Mn2Co4AlSi (R-3m)

This crystal was modelled from Mn2Co4AlGe (R-3m; itself a constructed crystal) by replacing Ge by Si.

How was it computed?
We optimised the atoms and lattice with plane-wave r2SCAN, keeping the symmetry. For comparison we relaxed it with the hybrid HSE06 and PBEsol.

Computing times, on virtual CPUs of a shared AMD EPYC server
Method | k-points | One run
r2SCAN | 11×11×11 | 3.7 min on 1 CPU
PBEsol | 11×11×11 | 2.4 min on 1 CPU
HSE06 | 9×9×9 | 67 s on 16 CPUs
PBEsol+DMFT (w2dynamics) | 10×10×10 | not given
One run is the wall time to compute the 8-atom cell from scratch, at fixed geometry with those k-points, plus any analysis of its bands, orbitals and charges, which differs between methods. DMFT's k-points and times are for primitive cells, which can have fewer atoms, and one run covers its bands and all the iterations of its loop.

The formation energy's elemental references include antiferromagnetic fcc Mn. HSE06 tends to make a metal's bands too wide and its moments too large, so a GGA is often nearer to measurement. The density of states is a broadened average over interpolated bands, and can be 20% or more from the value at the Fermi level itself. Bulk Mn2Co4AlSi was computed with parallel spins. At its relaxed geometry under PBEsol, one antiparallel start ends about 80 meV per magnetic atom higher, and no other order was tried.

Where are the atoms?
data_Mn2Co4AlSi
_symmetry_space_group_name_H-M 'R-3m'
_symmetry_Int_Tables_number 166
_cell_length_a 3.973
_cell_length_b 3.973
_cell_length_c 19.465
_cell_angle_alpha 90
_cell_angle_beta 90
_cell_angle_gamma 120
loop_
_atom_site_label
_atom_site_fract_x
_atom_site_fract_y
_atom_site_fract_z
Al1 0 0 0
Mn1 0 0 0.2509
Co1 0 0 0.1273
Co2 0 0 0.3776
Si1 0 0 0.5

What is known of its stability?
At 0 K, PBEsol finds no imaginary vibration at the zone centre.

What does the calculation predict?
Property | r2SCAN | HSE06 | PBEsol
Formation energy (eV/atom) | −0.459 | n/a | −0.425
Spin moment per atom (μB) | 1.13 | 1.59 | 1.13
Volume per atom (Å³) | 11.09 | n/a | 10.92
Bulk modulus (GPa) | 219 | n/a | 230
Density of states at E_F (states/eV per atom) | 0.36 | 0.45 | 0.36
Shear modulus (GPa) | 128 | n/a | 118

It has no band gap in r2SCAN, and the states at the Fermi level are mainly Co d and Mn d. It has none in HSE06 either. Dynamical mean-field theory (PBEsol+DMFT in w2dynamics; U = 7.3 eV and J = 0.88 eV on Co d; U = 6 eV and J = 0.76 eV on Mn d) describes the paramagnet at 600 K. Such results depend on U and J. The paramagnet is a bad metal, in which d electrons of Mn scatter too strongly to form quasiparticles, so it has no mass enhancement. It has unscreened d moments of up to 3.3 μB.